Relaxed structures: Pnma Sb2S3(101) on I-42d CuGaS2(110)

2 cells of Sb2S3(101) on 3 of CuGaS2(110), with [010] along [1-10]; the film is strained by −2.1% and −2.3% in the plane and +1.9% along its normal. The learned potential PET-MAD placed the film on the substrate, for up to three pairs of terminations. DFT then relaxed up to 6 Å on each side of the interface, with the rest of the substrate held and the rest of the film rigid, and the same atoms of each slab alone.

The interface (36 Cu, 36 Ga, 144 S and 48 Sb atoms), relaxed in r2SCAN+rVV10:
264
Lattice="4.3727 6.0972 0 -14.9392 6.0972 0 0 0 61.44" pbc="T T F"
S -3.189 2.336 6.721
S -11.691 8.434 6.721
S -5.254 8.434 6.721
S -7.486 5.406 7.045
S -1.048 5.406 7.045
S -9.55 11.504 7.045
Cu -7.807 3.237 7.574
Cu -1.369 3.237 7.574
Ga -12.011 6.47 7.566
Ga -5.573 6.471 7.566
Ga 0.864 6.471 7.566
Cu -9.871 9.334 7.574
Cu -4.084 2.87 8.742
Cu -12.586 8.968 8.742
Cu -6.149 8.968 8.742
S -10.68 5.25 8.92
S -4.242 5.25 8.92
S 2.195 5.25 8.92
Ga -8.563 6.092 8.918
Ga -2.126 6.092 8.918
Ga 4.312 6.092 8.918
S 0.088 2.283 8.953
S -8.414 8.38 8.953
S -1.976 8.38 8.953
S -3.174 2.287 10.787
Ga -7.451 3.061 10.797
Ga -1.013 3.061 10.797
S -7.455 5.346 10.804
S -1.018 5.346 10.804
Cu -11.732 6.092 10.782
Cu -5.294 6.093 10.782
Cu 1.143 6.093 10.782
S -11.676 8.384 10.787
S -5.239 8.384 10.787
Ga -9.515 9.158 10.797
S -9.52 11.443 10.804
Cu 0 0 12.673
S 0.029 2.285 12.675
Ga -4.251 3.049 12.673
Ga 2.186 3.049 12.673
S -10.657 5.336 12.671
S -4.219 5.337 12.671
S 2.218 5.337 12.671
Cu -8.502 6.097 12.673
Cu -2.065 6.097 12.673
S -8.472 8.382 12.675
S -2.035 8.382 12.675
Ga -6.316 9.146 12.673
Cu -7.47 3.049 14.549
Cu -1.032 3.049 14.549
S -7.44 5.334 14.547
S -1.003 5.334 14.547
Ga -11.721 6.097 14.549
Ga -5.283 6.097 14.549
Ga 1.154 6.097 14.549
Cu -9.534 9.146 14.549
S -9.505 11.431 14.547
S -3.187 2.288 14.55
S -11.689 8.385 14.55
S -5.252 8.385 14.55
Ga 0 0 16.424
S 0.031 2.288 16.423
Cu -4.251 3.049 16.424
Cu 2.186 3.049 16.424
S -10.659 5.334 16.426
S -4.221 5.334 16.426
S 2.216 5.334 16.426
Ga -8.502 6.097 16.424
Ga -2.065 6.097 16.424
S -8.47 8.385 16.423
S -2.033 8.385 16.423
Cu -6.316 9.146 16.424
S -3.189 2.285 18.299
Ga -7.47 3.049 18.3
Ga -1.032 3.049 18.3
S -7.438 5.337 18.302
S -1.001 5.337 18.302
Cu -11.721 6.097 18.3
Cu -5.283 6.097 18.3
Cu 1.154 6.097 18.3
S -11.691 8.382 18.299
S -5.254 8.382 18.299
Ga -9.534 9.146 18.3
S -9.503 11.434 18.302
Cu 0 0 20.176
S 0.029 2.285 20.178
Ga -4.251 3.049 20.176
Ga 2.186 3.049 20.176
S -10.657 5.336 20.174
S -4.219 5.337 20.174
S 2.218 5.337 20.174
Cu -8.502 6.097 20.176
Cu -2.065 6.097 20.176
S -8.472 8.382 20.178
S -2.035 8.382 20.178
Ga -6.316 9.146 20.176
S -3.187 2.288 22.054
Cu -7.47 3.049 22.052
Cu -1.032 3.049 22.052
S -7.44 5.334 22.05
S -1.003 5.334 22.05
Ga -11.721 6.097 22.052
Ga -5.283 6.097 22.052
Ga 1.154 6.097 22.052
S -11.689 8.385 22.054
S -5.252 8.385 22.054
Cu -9.534 9.146 22.052
S -9.505 11.431 22.05
S 0.048 2.28 23.908
Cu -4.284 3.063 23.908
S -10.647 5.316 23.92
S 2.231 5.314 23.923
Ga -8.488 6.084 23.947
Ga -2.072 6.121 23.895
S -8.489 8.371 23.909
S -2.053 8.396 23.922
Cu -6.327 9.123 23.942
Ga -10.553 12.183 23.933
S -4.22 5.346 23.95
Cu -12.736 9.121 23.96
S -3.123 2.286 25.725
Ga -0.979 3.101 25.773
S -7.404 5.272 25.806
S -0.948 5.369 25.751
Cu -11.676 6.082 25.801
Cu 1.196 6.125 25.778
S -5.312 8.246 25.793
Ga -9.55 9.11 25.804
Ga -3.205 9.084 25.808
S -9.467 11.419 25.779
S -11.722 8.384 25.877
Cu -5.169 5.918 26.036
Ga -4.54 3.311 27.121
Cu -2.449 6.157 27.18
Cu -0.123 0.238 27.335
Ga -6.523 9.214 27.526
Cu -8.685 5.98 27.576
S -8.583 8.292 27.644
S -2.056 8.314 27.64
S 0.056 2.447 27.7
Ga 2.197 3.306 27.651
S -10.814 5.304 27.711
S 2.204 5.551 27.761
S -4.226 5.244 28.037
S -5.486 7.931 29.303
S -7.696 4.854 29.361
S -11.965 9.163 29.981
S -14.155 6.222 30.247
Sb 2.758 5.599 30.489
Sb 0.519 2.559 30.837
S -11.151 4.749 30.794
S -8.916 7.798 30.79
Sb -6.826 6.489 31.009
Sb -4.638 9.582 31.014
S -2.153 2.505 32.093
S -0.044 5.569 32.132
Sb -10.655 6.713 32.486
Sb -8.481 9.781 32.486
Sb -2.654 5.176 32.836
Sb -4.901 2.167 32.867
S 1.266 2.338 33.208
S -8.773 5.352 33.303
S 3.332 5.41 33.25
S -6.629 8.407 33.358
S -5.102 4.656 33.819
S -2.88 7.73 33.803
Sb -1.222 1.743 34.247
Sb 1.008 4.841 34.239
S -12.078 5.393 34.54
S -9.913 8.422 34.561
S -1.765 4.515 34.992
S 0.516 7.541 34.964
Sb -8.035 7.039 35.366
Sb -5.851 10.077 35.367
Sb -4.644 4.584 36.313
Sb -2.457 7.633 36.313
S -7.098 4.041 36.485
S -4.912 7.09 36.485
Sb -11.785 7.39 36.787
Sb -9.598 10.439 36.787
S -9.751 5.925 37.09
S -7.565 8.973 37.09
S 0.7 3.055 37.418
S 2.886 6.104 37.418
S -12.922 5.898 38.498
S -10.736 8.946 38.498
S -2.481 3.03 38.828
S -0.295 6.079 38.828
Sb -0.449 1.569 39.131
Sb 1.737 4.618 39.131
S -5.137 4.915 39.445
S -2.951 7.964 39.445
Sb -7.592 4.372 39.621
Sb -5.405 7.42 39.621
Sb -4.162 1.951 40.573
Sb -1.976 5 40.573
S -8.245 7.163 40.663
S -6.058 10.211 40.663
Sb -11.002 6.83 41.132
Sb -8.815 9.878 41.132
S -0.106 3.628 41.432
S 2.08 6.676 41.432
S -13.454 6.286 41.974
S -11.268 9.335 41.974
S -7.206 4.101 42.12
S -5.02 7.15 42.12
S -3.432 3.71 42.645
S -1.246 6.758 42.645
Sb -7.485 6.603 42.95
Sb -5.299 9.651 42.95
S -10.239 6.276 43.418
S -8.052 9.325 43.418
Sb -1.566 2.335 43.511
Sb 0.621 5.384 43.511
Sb -13.081 6.019 44.475
Sb -10.895 9.067 44.475
S 1.59 2.427 44.648
S 3.776 5.476 44.648
Sb -5.283 2.728 44.949
Sb -3.096 5.776 44.949
S -1.063 4.31 45.253
S 1.124 7.359 45.253
S -7.737 4.489 45.581
S -5.551 7.538 45.581
S -4.234 4.284 46.66
S -2.048 7.332 46.66
S -10.918 4.464 46.99
S -8.732 7.513 46.99
Sb -6.7 6.052 47.293
Sb -4.514 9.101 47.293
S -13.575 6.349 47.608
S -11.388 9.398 47.608
Sb 1.097 2.757 47.783
Sb 3.283 5.806 47.783
Sb -10.422 6.41 48.753
Sb -8.236 9.459 48.753
S -1.809 2.536 48.885
S 0.378 5.584 48.885
Sb -4.544 2.183 49.393
Sb -2.357 5.232 49.393
S -8.537 5.06 49.582
S -6.35 8.109 49.582
S 1.457 2.5 50.277
S -4.827 4.7 50.281
S 3.644 5.548 50.277
S -2.641 7.748 50.281
S -11.885 5.153 50.731
S -9.699 8.201 50.731
Sb -0.988 1.94 51.122
Sb 1.199 4.989 51.122
S -3.713 1.594 51.634
S -1.527 4.642 51.634
Sb -7.868 6.893 51.688
Sb -5.682 9.941 51.688
Sb -4.462 4.443 52.736
Sb -2.276 7.491 52.736
S -6.855 3.852 53.166
S -4.669 6.901 53.166
Sb -11.636 7.278 53.176
Sb -9.449 10.327 53.176
S -9.61 5.83 53.413
S -7.423 8.879 53.413
S -12.992 5.941 54.783
S -10.806 8.99 54.783

The strained slab of Pnma Sb2S3(101) alone (72 S and 48 Sb atoms), relaxed in r2SCAN+rVV10:
120
Lattice="4.3727 6.0972 0 -14.9392 6.0972 0 0 0 40.32" pbc="T T F"
S -7.621 4.383 7.392
S -5.435 7.432 7.392
S -10.985 4.489 8.773
S -8.798 7.538 8.773
Sb -6.776 6.085 9.001
S -13.74 6.476 9.018
Sb -4.59 9.134 9.002
S -11.554 9.524 9.019
Sb 0.992 2.835 9.43
Sb 3.178 5.884 9.429
Sb -10.547 6.485 10.487
Sb -8.36 9.533 10.486
S -1.972 2.653 10.557
S 0.215 5.702 10.557
Sb -4.707 2.305 11.076
Sb -2.521 5.354 11.077
S -8.723 5.175 11.452
S -6.536 8.223 11.452
S 1.343 2.585 11.886
S -4.962 4.798 11.939
S 3.528 5.633 11.886
S -2.776 7.847 11.939
S -12.066 5.265 12.582
S -9.88 8.314 12.581
Sb -1.134 2.051 12.789
Sb 1.051 5.099 12.789
S -3.866 1.705 13.301
S -1.681 4.753 13.302
Sb -8.008 6.966 13.444
Sb -5.821 10.015 13.444
Sb -4.601 4.539 14.43
Sb -2.414 7.588 14.43
S -7.055 3.996 14.602
S -4.869 7.045 14.602
Sb -11.742 7.345 14.903
Sb -9.555 10.394 14.903
S -9.708 5.879 15.207
S -7.522 8.928 15.207
S 0.743 3.01 15.535
S 2.929 6.058 15.535
S -12.879 5.853 16.614
S -10.693 8.901 16.614
S -2.438 2.985 16.945
S -0.252 6.033 16.945
Sb -0.406 1.524 17.248
Sb 1.78 4.572 17.248
S -5.094 4.87 17.562
S -2.908 7.918 17.562
Sb -7.549 4.327 17.738
Sb -5.362 7.375 17.738
Sb -4.119 1.906 18.69
Sb -1.933 4.955 18.69
S -8.202 7.118 18.78
S -6.015 10.166 18.78
Sb -10.959 6.784 19.249
Sb -8.772 9.833 19.249
S -0.064 3.583 19.549
S 2.123 6.631 19.549
S -13.411 6.241 20.091
S -11.225 9.289 20.091
S -7.163 4.056 20.237
S -4.977 7.105 20.237
S -3.389 3.665 20.762
S -1.203 6.713 20.762
Sb -7.442 6.558 21.067
Sb -5.256 9.606 21.067
S -10.196 6.231 21.535
S -8.009 9.279 21.535
Sb -1.523 2.29 21.628
Sb 0.664 5.338 21.628
Sb -13.038 5.973 22.592
Sb -10.852 9.022 22.592
S 1.633 2.382 22.765
S 3.819 5.43 22.765
Sb -5.24 2.682 23.066
Sb -3.053 5.731 23.066
S -1.02 4.265 23.369
S 1.167 7.314 23.369
S -7.694 4.444 23.698
S -5.508 7.493 23.698
S -4.191 4.238 24.777
S -2.005 7.287 24.777
S -8.689 7.468 25.107
S -6.503 10.516 25.107
Sb -6.657 6.007 25.41
Sb -4.471 9.055 25.41
S -13.532 6.304 25.725
S -11.345 9.353 25.725
Sb 1.14 2.712 25.9
Sb 3.326 5.761 25.9
Sb -10.379 6.365 26.869
Sb -8.193 9.414 26.869
S -1.766 2.491 27.002
S 0.421 5.539 27.002
Sb -4.501 2.138 27.51
Sb -2.314 5.187 27.51
S -8.493 5.015 27.698
S -6.307 8.064 27.698
S 1.5 2.454 28.394
S -4.784 4.654 28.397
S 3.687 5.503 28.394
S -2.598 7.703 28.397
S -11.842 5.107 28.848
S -9.656 8.156 28.848
Sb -0.945 1.895 29.239
Sb 1.242 4.944 29.239
S -3.67 1.548 29.751
S -1.484 4.597 29.751
Sb -7.825 6.847 29.805
Sb -5.639 9.896 29.805
Sb -4.419 4.398 30.852
Sb -2.233 7.446 30.852
S -6.812 3.807 31.283
S -4.626 6.856 31.283
Sb -11.593 7.233 31.292
Sb -9.406 10.282 31.292
S -9.567 5.785 31.53
S -7.38 8.834 31.53
S -12.95 5.896 32.9
S -10.763 8.945 32.9
